Relaxed surfaces of Hf2BC (Cmcm)

Miller indices refer to the conventional cell with roughly a = 3.4 Å, b = 18.9 Å, c = 3.2 Å. A slab's termination, or an adsorbate's site, needn't be the most stable one. Unless it was free, the lattice is the bulk crystal's, which may come from another functional.

A (010) slab (4 B, 4 C and 8 Hf atoms), relaxed in r2SCAN with the first 8 atoms held:
16
Lattice="3.232 0 0 0 3.3795 0 0 0 31.5747" pbc="T T F"
Hf 0.808 1.69 12.036
B 2.424 0 12.857
B 0.808 0 13.849
Hf 2.424 1.69 14.67
C 2.424 1.69 16.905
Hf 0.808 0 16.954
C 0.808 0 19.206
Hf 2.424 1.69 19.156
C 2.424 0 7.492
Hf 0.808 1.69 7.558
Hf 2.424 0 9.748
C 0.808 1.69 9.794
Hf 0.808 0 21.447
B 2.424 1.69 22.296
B 0.808 1.69 23.247
Hf 2.424 0 24.039

A (111) slab (10 B, 10 C and 20 Hf atoms), relaxed in r2SCAN:
40
Lattice="4.6762 0 0 -1.2212 9.477 0 0 0 25.3087" pbc="T T F"
B 4.204 0.235 7.637
Hf 1.854 0.96 7.576
C 1.937 3.13 7.888
Hf -0.41 3.181 8.035
C -0.396 5.444 8.131
Hf 1.94 5.322 8.271
Hf -0.495 7.674 8.393
B 1.868 8.579 8.533
B 0.748 9.332 9.803
Hf 4.311 0.675 9.964
C -0.34 2.893 10.199
Hf 1.995 2.9 10.257
Hf -0.337 5.124 10.508
C 1.999 5.16 10.454
Hf 1.996 7.396 10.723
B -0.363 8.193 10.814
B 3.206 9.032 12.137
Hf 2.098 0.361 12.246
Hf -0.248 2.631 12.532
C 2.09 2.585 12.526
Hf 2.095 4.831 12.776
C -0.243 4.877 12.782
Hf -0.251 7.101 13.063
B 2.096 7.907 13.172
B 0.989 8.746 14.494
Hf 4.527 0.066 14.586
Hf 2.184 2.338 14.801
C -0.152 2.302 14.855
Hf -0.148 4.562 15.051
C 2.187 4.569 15.11
Hf 2.212 6.787 15.345
B -0.123 7.607 15.506
B 3.434 8.36 16.776
Hf 1.121 9.266 16.915
Hf -0.093 2.14 17.038
C 2.243 2.018 17.178
Hf 2.257 4.281 17.274
C -0.091 4.332 17.421
Hf -0.007 6.502 17.733
B 2.319 7.227 17.671

A (101) slab (18 B, 18 C and 36 Hf atoms), relaxed in r2SCAN:
72
Lattice="4.6762 0 0 0 18.8096 0 0 0 24.3432" pbc="T T F"
Hf 3.036 1.341 7.474
C 2.95 3.538 7.512
C 0.611 5.867 7.512
Hf 0.698 8.064 7.474
B 0.689 0.633 7.626
Hf 0.618 3.608 7.649
Hf 2.956 5.796 7.649
B 3.028 8.772 7.626
B 4.133 9.8 8.645
Hf 1.817 10.715 8.63
C 1.724 12.951 8.637
C 4.062 15.263 8.637
Hf 4.155 17.499 8.63
B 1.794 18.414 8.645
Hf 4.069 13.048 8.801
Hf 1.731 15.166 8.801
B 2.917 0.498 9.816
C 0.554 3.568 9.833
C 2.892 5.836 9.833
B 0.579 8.907 9.816
Hf 0.563 1.338 9.875
Hf 2.896 3.585 9.889
Hf 0.557 5.819 9.889
Hf 2.901 8.067 9.875
B 1.686 9.923 10.966
Hf 4.005 10.713 10.964
Hf 1.66 12.977 11.038
C 4.005 12.963 10.996
Hf 3.998 15.237 11.038
C 1.667 15.251 10.996
Hf 1.667 17.501 10.964
B 4.025 18.291 10.966
B 0.454 0.467 12.172
Hf 2.792 1.296 12.172
C 2.792 3.543 12.172
Hf 0.454 3.601 12.172
Hf 2.792 5.803 12.172
C 0.454 5.861 12.172
Hf 0.454 8.109 12.172
B 2.792 8.938 12.172
C 1.579 12.963 13.347
Hf 3.924 12.977 13.305
Hf 1.586 15.237 13.305
C 3.918 15.251 13.347
B 3.898 9.923 13.377
Hf 1.58 10.713 13.379
Hf 3.918 17.501 13.379
B 1.56 18.291 13.377
B 2.668 0.498 14.527
Hf 0.345 1.338 14.468
C 0.354 3.568 14.51
Hf 2.689 3.585 14.454
Hf 0.351 5.819 14.454
C 2.692 5.836 14.51
Hf 2.683 8.067 14.468
B 0.33 8.907 14.527
Hf 1.515 13.048 15.542
Hf 3.853 15.166 15.542
B 1.452 9.8 15.699
Hf 3.767 10.715 15.713
C 3.861 12.951 15.706
C 1.523 15.263 15.706
Hf 1.429 17.499 15.713
B 3.79 18.414 15.699
B 0.219 0.633 16.717
Hf 0.29 3.608 16.694
Hf 2.628 5.796 16.694
B 2.557 8.772 16.717
C 2.635 3.538 16.831
C 0.297 5.867 16.831
Hf 2.548 1.341 16.869
Hf 0.21 8.064 16.869
